Relaxed surfaces of TaNSc (P4/nmm)

Miller indices refer to the conventional cell with roughly a = 3.2 Å, c = 15.9 Å. A slab's termination, or an adsorbate's site, needn't be the most stable one. Unless it was free, the lattice is the bulk crystal's, which may come from another functional.

A (001) slab (4 N, 4 Sc and 4 Ta atoms), relaxed in RPBE:
12
Lattice="3.2821 0 0 0 3.2821 0 0 0 28.6936" pbc="T T F"
N 0.821 0.821 7.53
Sc 2.462 2.462 7.554
Sc 0.821 0.821 9.688
N 2.462 2.462 9.757
Ta 2.462 2.462 11.86
Ta 0.821 0.821 13.497
Ta 2.462 2.462 15.197
Ta 0.821 0.821 16.834
N 0.821 0.821 18.936
Sc 2.462 2.462 19.006
Sc 0.821 0.821 21.139
N 2.462 2.462 21.163

A (001) slab with CO added as an adsorbate (1 C, 16 N, 1 O, 16 Sc and 16 Ta atoms), relaxed in RPBE with the first 24 atoms held:
50
Lattice="6.5642 0 0 0 6.5642 0 0 0 28.6936" pbc="T T F"
N 0.821 0.821 6.28
N 4.103 0.821 6.28
Sc 2.462 2.462 6.304
Sc 5.744 2.462 6.304
N 0.821 4.103 6.28
N 4.103 4.103 6.28
Sc 2.462 5.744 6.304
Sc 5.744 5.744 6.304
Sc 0.821 0.821 8.438
Sc 4.103 0.821 8.438
Sc 0.821 4.103 8.438
Sc 4.103 4.103 8.438
N 2.462 2.462 8.507
N 5.744 2.462 8.507
N 2.462 5.744 8.507
N 5.744 5.744 8.507
Ta 2.462 2.462 10.61
Ta 5.744 2.462 10.61
Ta 2.462 5.744 10.61
Ta 5.744 5.744 10.61
Ta 0.821 0.821 12.247
Ta 4.103 0.821 12.247
Ta 0.821 4.103 12.247
Ta 4.103 4.103 12.247
Ta 2.453 2.455 13.946
Ta 5.752 2.471 13.938
Ta 5.737 5.735 13.944
Ta 2.466 5.749 13.973
Ta 0.775 0.815 15.592
Ta 4.139 0.854 15.616
Ta 0.83 4.114 15.607
Ta 4.098 4.061 15.593
N 0.804 0.839 17.722
N 4.104 0.823 17.653
N 0.823 4.105 17.688
N 4.12 4.087 17.721
Sc 2.451 5.733 17.698
Sc 2.451 2.462 17.807
Sc 5.752 2.47 17.784
Sc 5.745 5.735 17.808
N 2.463 5.746 19.762
Sc 0.735 0.871 19.925
N 2.486 2.467 19.904
Sc 4.151 4.016 19.923
N 5.746 5.769 19.906
N 5.723 2.442 19.985
Sc 4.116 0.835 20.113
Sc 0.844 4.125 20.053
C 2.331 5.608 21.127
O 3.101 6.395 21.853

A (001) slab with CO added as an adsorbate (1 C, 16 N, 1 O, 16 Sc and 16 Ta atoms), relaxed in RPBE with the first 24 atoms held:
50
Lattice="6.5642 0 0 0 6.5642 0 0 0 28.6936" pbc="T T F"
N 0.821 0.821 6.28
N 4.103 0.821 6.28
Sc 2.462 2.462 6.304
Sc 5.744 2.462 6.304
N 0.821 4.103 6.28
N 4.103 4.103 6.28
Sc 2.462 5.744 6.304
Sc 5.744 5.744 6.304
Sc 0.821 0.821 8.438
Sc 4.103 0.821 8.438
Sc 0.821 4.103 8.438
Sc 4.103 4.103 8.438
N 2.462 2.462 8.507
N 5.744 2.462 8.507
N 2.462 5.744 8.507
N 5.744 5.744 8.507
Ta 2.462 2.462 10.61
Ta 5.744 2.462 10.61
Ta 2.462 5.744 10.61
Ta 5.744 5.744 10.61
Ta 0.821 0.821 12.247
Ta 4.103 0.821 12.247
Ta 0.821 4.103 12.247
Ta 4.103 4.103 12.247
Ta 2.462 2.462 13.954
Ta 5.743 2.462 13.953
Ta 2.462 5.743 13.954
Ta 5.743 5.743 13.953
Ta 0.821 0.821 15.589
Ta 4.102 0.821 15.592
Ta 0.819 4.103 15.592
Ta 4.104 4.103 15.6
N 0.821 0.821 17.68
N 4.103 0.821 17.696
N 0.821 4.103 17.696
N 4.103 4.103 17.679
Sc 2.452 2.451 17.773
Sc 5.754 2.451 17.773
Sc 2.452 5.754 17.773
Sc 5.754 5.754 17.773
Sc 4.103 0.821 19.905
N 2.476 2.476 19.913
N 5.73 2.476 19.913
Sc 0.821 4.103 19.905
Sc 4.103 4.103 19.898
N 2.476 5.729 19.913
N 5.73 5.73 19.913
Sc 0.821 0.821 19.971
C 0.834 0.821 22.385
O 0.845 0.821 23.535

A (001) slab with CO added as an adsorbate (1 C, 16 N, 1 O, 16 Sc and 16 Ta atoms), relaxed in RPBE with the first 24 atoms held:
50
Lattice="6.5642 0 0 0 6.5642 0 0 0 28.6936" pbc="T T F"
N 0.821 0.821 6.28
N 4.103 0.821 6.28
Sc 2.462 2.462 6.304
Sc 5.744 2.462 6.304
N 0.821 4.103 6.28
N 4.103 4.103 6.28
Sc 2.462 5.744 6.304
Sc 5.744 5.744 6.304
Sc 0.821 0.821 8.438
Sc 4.103 0.821 8.438
Sc 0.821 4.103 8.438
Sc 4.103 4.103 8.438
N 2.462 2.462 8.507
N 5.744 2.462 8.507
N 2.462 5.744 8.507
N 5.744 5.744 8.507
Ta 2.462 2.462 10.61
Ta 5.744 2.462 10.61
Ta 2.462 5.744 10.61
Ta 5.744 5.744 10.61
Ta 0.821 0.821 12.247
Ta 4.103 0.821 12.247
Ta 0.821 4.103 12.247
Ta 4.103 4.103 12.247
Ta 5.745 2.461 13.94
Ta 5.736 5.744 13.9
Ta 2.458 2.46 13.998
Ta 2.468 5.743 13.967
Ta 0.768 0.773 15.611
Ta 4.151 0.803 15.592
Ta 4.151 4.116 15.591
Ta 0.769 4.151 15.606
N 0.819 0.834 17.689
N 4.102 0.826 17.71
Sc 5.741 2.463 17.738
N 0.826 4.102 17.682
N 4.108 4.103 17.71
Sc 2.471 5.73 17.73
Sc 2.453 2.453 17.754
Sc 5.738 5.751 17.827
Sc 4.13 0.884 19.922
N 2.478 2.492 19.854
Sc 4.127 4.039 19.916
N 2.47 5.756 19.852
N 5.701 5.77 19.916
Sc 0.759 0.868 20.042
N 5.724 2.443 19.961
Sc 0.808 4.012 19.972
C 2.003 5.576 21.142
O 1.819 0.087 21.858
